Relaxed surfaces of Ba3GeO (Pm-3m)

Miller indices refer to the conventional cell with roughly a = 5.4 Å. A slab's termination, or an adsorbate's site, needn't be the most stable one. Unless it was free, the lattice is the bulk crystal's, which may come from another functional.

A (110) slab (12 Ba, 4 Ge and 4 O atoms), relaxed in r2SCAN+rVV10 with the first 8 atoms held:
20
Lattice="5.343 0 0 0 7.5562 0 0 0 30.9124" pbc="T T F"
Ge 0 0 13.567
Ba 0 3.778 13.567
O 2.672 3.778 13.567
Ba 2.672 1.889 15.456
Ba 2.672 5.667 15.456
Ba 0 0 17.345
O 2.672 0 17.345
Ge 0 3.778 17.345
Ba 2.672 2.482 8.387
O 2.672 0.312 9.735
Ba 0 7.384 9.68
Ge 0 3.576 10.109
Ba 2.672 5.435 11.431
Ba 2.672 1.567 11.955
Ba 2.672 5.345 18.958
Ba 2.672 1.656 19.481
Ge 0 7.354 20.803
Ba 0 3.606 21.232
O 2.672 4.09 21.178
Ba 2.672 6.26 22.526

A (110) slab (12 Ba, 4 Ge and 4 O atoms), relaxed in r2SCAN+rVV10 with the first 10 atoms held:
20
Lattice="5.343 0 0 0 7.5562 0 0 0 29.0234" pbc="T T F"
Ba 2.672 1.889 11.678
Ba 2.672 5.667 11.678
Ge 0 0 13.567
Ba 0 3.778 13.567
O 2.672 3.778 13.567
Ba 2.672 1.889 15.456
Ba 2.672 5.667 15.456
Ba 0 0 17.345
O 2.672 0 17.345
Ge 0 3.778 17.345
Ba 2.672 1.928 7.888
Ba 2.672 5.628 7.888
O 2.672 0 9.576
Ge 0 3.778 9.742
Ba 0 0 9.998
Ba 2.672 1.855 19.454
Ba 2.672 5.701 19.454
Ge 0 0 20.625
O 2.672 3.778 20.985
Ba 0 3.778 21.488

A (211) slab (18 Ba, 6 Ge and 6 O atoms), relaxed in r2SCAN+rVV10 with the first 12 atoms held:
30
Lattice="7.5562 0 0 0 9.2544 0 0 0 28.8877" pbc="T T F"
Ba 1.889 3.085 12.263
Ba 5.667 3.085 12.263
O 0 1.542 13.353
Ge 0 6.17 13.353
Ba 3.778 6.17 13.353
Ba 1.889 0 14.444
Ba 5.667 0 14.444
Ba 0 3.085 15.535
Ge 3.778 3.085 15.535
O 3.778 7.712 15.535
Ba 1.889 6.17 16.625
Ba 5.667 6.17 16.625
Ba 7.344 0.115 7.536
Ba 3.579 2.449 9.139
O 0.122 7.642 9.11
Ge 0.061 2.808 9.383
Ba 6.079 5.763 9.773
Ba 2.235 6.471 9.883
O 3.832 4.461 10.857
Ba 7.373 9.086 11.25
Ge 3.765 9.203 11.469
Ge 7.543 0.051 17.419
Ba 3.595 0.168 17.637
O 0.054 4.793 18.031
Ba 6.013 2.783 19.005
Ba 2.301 3.491 19.115
Ge 3.839 6.446 19.504
Ba 7.357 6.806 19.748
O 3.9 1.613 19.778
Ba 3.566 9.14 21.352

A (100) slab (9 Ba, 3 Ge and 3 O atoms), relaxed in r2SCAN+rVV10 with the first 5 atoms held:
15
Lattice="5.343 0 0 0 5.343 0 0 0 29.1576" pbc="T T F"
Ge 0 0 13.243
Ba 2.672 2.672 13.243
Ba 2.672 0 15.915
Ba 0 2.672 15.915
O 2.672 2.672 15.915
Ba 2.672 2.672 7.779
Ge 0 0 8.447
O 2.672 2.672 10.451
Ba 2.672 0 10.554
Ba 0 2.672 10.554
Ba 2.672 2.672 18.615
Ge 0 0 18.837
O 2.672 2.672 21.155
Ba 2.672 0 21.335
Ba 0 2.672 21.335

A (221) slab (36 Ba, 12 Ge and 12 O atoms), relaxed in r2SCAN+rVV10 with the first 26 atoms held:
60
Lattice="11.9474 0 0 -4.779 14.3369 0 0 0 26.4861" pbc="T T F"
Ba 5.974 0 11.462
O -1.195 3.584 11.462
Ba 4.779 3.584 11.462
Ba 3.584 7.168 11.462
O -3.584 10.753 11.462
Ba 2.389 10.753 11.462
Ge 2.389 0.796 12.353
Ba 1.195 4.381 12.353
Ge 0 7.965 12.353
Ba -1.195 11.549 12.353
Ba 10.753 1.593 13.243
O 3.584 5.177 13.243
Ba 9.558 5.177 13.243
Ba 8.363 8.761 13.243
O 1.195 12.346 13.243
Ba 7.168 12.346 13.243
Ge 7.168 2.389 14.134
Ba 5.974 5.974 14.134
Ge 4.779 9.558 14.134
Ba 3.584 13.142 14.134
Ba 3.584 3.186 15.024
Ba 2.389 6.77 15.024
O 8.363 6.77 15.024
Ba 1.195 10.354 15.024
Ba 0 13.939 15.024
O 5.974 13.939 15.024
Ba 3.929 2.024 8.099
O 1.986 0.722 8.327
Ba 5.289 6.82 8.316
Ba 1.833 8.7 8.336
Ba 2.543 13.87 8.255
Ge 2.464 4.997 9.197
Ge 0.219 11.585 9.201
Ba -2.813 12.889 9.178
O 6.221 1.558 9.439
O 3.984 8.794 9.467
Ba 0.278 1.721 9.704
Ba -0.921 5.554 9.8
Ba -2.273 9.13 9.912
Ba 5.886 10.327 10.377
Ba 8.258 2.806 10.471
Ge 7.439 6.387 10.729
Ge 4.715 13.619 10.796
Ge -0.002 4.049 15.67
Ge -2.623 11.045 15.774
Ba -1.192 7.692 16.023
Ba 1.13 0.676 16.061
Ba 5.921 11.858 16.558
Ba 6.924 8.18 16.698
Ba 8.271 4.407 16.803
O 3.554 0.658 17.012
O 1.182 7.859 17.048
Ba 8.9 0.84 17.283
Ge 4.681 5.65 17.264
Ge 2.325 12.378 17.295
O 7.57 2.539 18.149
Ba 1.423 5.488 18.22
Ba 2.867 9.151 18.184
Ba -0.985 12.709 18.18
Ba 5.24 2.327 18.35
